Relaxed crystal structures

Zn(H2PO2)2 (Pmma), relaxed in r2SCAN+rVV10:
{"group": "Pmma", "cell": {"a": 6.372, "b": 5.358, "c": 7.235}, "sites": [["Zn", "2a", 0, 0, 0], ["H", "4j", 0.0736, 0.5, 0.2625], ["H", "4k", 0.25, 0.2074, 0.5], ["P", "2e", 0.25, 0, 0.6196], ["P", "2f", 0.25, 0.5, 0.1457], ["O", "4i", 0.0461, 0, 0.7271], ["O", "4k", 0.25, 0.2612, 0.0319]]}

Zn(OH)2 (P-3m1), relaxed in r2SCAN+rVV10:
{"group": "P-3m1", "cell": {"a": 3.175, "c": 4.525}, "sites": [["Zn", "1a", 0, 0, 0], ["O", "2d", "1/3", "2/3", 0.2282], ["H", "2d", "1/3", "2/3", 0.4414]]}

Zn2P2O7 (C2/m), relaxed in r2SCAN+rVV10:
{"group": "C2/m", "cell": {"a": 6.533, "b": 8.237, "c": 4.495, "beta": 104.57}, "sites": [["Zn", "4h", 0, 0.3089, 0.5], ["P", "4i", 0.217, 0, 0.9074], ["O", "2a", 0, 0, 0], ["O", "4i", 0.3825, 0, 0.2146], ["O", "8j", 0.2242, 0.1535, 0.7219]]}

ZnO2 (Pa-3), relaxed in r2SCAN+rVV10:
{"group": "Pa-3", "cell": {"a": 4.856}, "sites": [["Zn", "4a", 0, 0, 0], ["O", "8c", 0.4119, 0.4119, 0.4119]]}

Zn3(PO4)2 (P-1), relaxed in r2SCAN+rVV10:
{"group": "P-1", "cell": {"a": 4.924, "b": 5.112, "c": 6.46, "alpha": 72.4, "beta": 85.95, "gamma": 67.4}, "sites": [["Zn", "1a", 0, 0, 0], ["Zn", "2i", 0.2826, 0.2415, 0.3125], ["P", "2i", 0.3539, 0.3691, 0.7747], ["O", "2i", 0.8603, 0.3143, 0.3311], ["O", "2i", 0.342, 0.6266, 0.1808], ["O", "2i", 0.2368, 0.2296, -0.0085], ["O", "2i", 0.3919, 0.1661, 0.6301]]}

Zn3(PO4)2 (P1), relaxed in r2SCAN+rVV10:
{"group": "P1", "cell": {"a": 4.948, "b": 5.046, "c": 6.458, "alpha": 73.28, "beta": 86.52, "gamma": 67.05}, "sites": [["Zn", "1a", 0.982, 0.041, 0.043], ["Zn", "1a", 0.3013, 0.25, 0.3147], ["Zn", "1a", 0.7353, 0.7707, 0.6943], ["P", "1a", 0.366, 0.3845, 0.7743], ["P", "1a", 0.6594, 0.6373, 0.2203], ["O", "1a", 0.8757, 0.3063, 0.3065], ["O", "1a", 0.1501, 0.7008, 0.6646], ["O", "1a", 0.3519, 0.6412, 0.1813], ["O", "1a", 0.6675, 0.3905, 0.8222], ["O", "1a", 0.2557, 0.2434, 0.9902], ["O", "1a", 0.7783, 0.7864, 0.0122], ["O", "1a", 0.4111, 0.1785, 0.6265], ["O", "1a", 0.6337, 0.827, 0.3756]]}

Zn(OH)2 (Cmc21), relaxed in r2SCAN+rVV10:
{"group": "Cmc2_1", "cell": {"a": 3.035, "b": 10.69, "c": 4.988}, "sites": [["Zn", "4a", 0, 0.1801, 0], ["O", "4a", 0, 0.5583, 0.0543], ["O", "4a", 0, 0.8055, 0.0956], ["H", "4a", 0, 0.5198, 0.2327], ["H", "4a", 0, 0.8913, 0.0324]]}

Zn(OH)2 (P21/c), relaxed in r2SCAN+rVV10:
{"group": "P2_1/c", "cell": {"a": 3.137, "b": 4.903, "c": 5.555, "beta": 114.81}, "sites": [["Zn", "2a", 0, 0, 0], ["O", "4e", 0.2755, 0.3362, 0.2583], ["H", "4e", 0.2815, 0.4843, 0.1445]]}

Zn(OH)2·H2O (P21/m), relaxed in r2SCAN+rVV10:
{"group": "P2_1/m", "cell": {"a": 6.931, "b": 3.025, "c": 6.492, "beta": 96.59}, "sites": [["Zn", "2e", 0.728, 0.25, 0.7611], ["O", "2e", 0.7747, 0.25, 0.0632], ["O", "2e", 0.0984, 0.25, 0.3273], ["O", "2e", 0.4765, 0.25, 0.276], ["H", "2e", 0.8947, 0.25, 0.1619], ["H", "2e", 0.6588, 0.25, 0.1416], ["H", "2e", 0.0883, 0.25, 0.4744], ["H", "2e", 0.5484, 0.25, 0.4121]]}

Zn(OH)2 (P212121), relaxed in r2SCAN+rVV10:
{"group": "P2_12_12_1", "cell": {"a": 4.88, "b": 5.223, "c": 7.991}, "sites": [["Zn", "4a", 0.0607, 0.6568, 0.6275], ["O", "4a", 0.136, 0.1078, 0.0827], ["O", "4a", 0.191, 0.3366, 0.719], ["H", "4a", 0.1964, 0.9323, 0.109], ["H", "4a", 0.3622, 0.3637, 0.7829]]}
